Relaxed surfaces of Na2Nb4Mo2O17 (P321)

Miller indices refer to the conventional cell with roughly a = 5.6 Å, c = 13.3 Å. A slab's termination, or an adsorbate's site, needn't be the most stable one. Unless it was free, the lattice is the bulk crystal's, which may come from another functional.

A (0001) slab (2 Mo, 2 Na, 4 Nb and 17 O atoms), relaxed in r2SCAN:
25
Lattice="5.5691 0 0 -2.7846 4.823 0 0 0 28.7352" pbc="T T F"
O 0 3.215 7.512
Mo 0 3.215 9.196
O 0.447 1.572 9.782
O -1.646 3.65 9.782
O 1.199 4.424 9.782
Na 2.785 1.608 10.233
Nb 0 0 11.262
O 1.564 0.579 12.065
O 4.285 1.065 12.065
O 2.504 3.179 12.065
Nb 2.785 1.608 13.384
O 3.07 0 14.368
O 1.249 2.164 14.368
O -1.535 2.659 14.368
Nb 0 3.215 15.351
O -0.28 1.644 16.671
O 1.501 3.758 16.671
O -1.22 4.244 16.671
Nb 0 0 17.473
Na 0 3.215 18.502
O 3.984 0.399 18.953
O 1.138 1.173 18.953
O 3.232 3.251 18.953
Mo 2.785 1.608 19.539
O 2.785 1.608 21.223
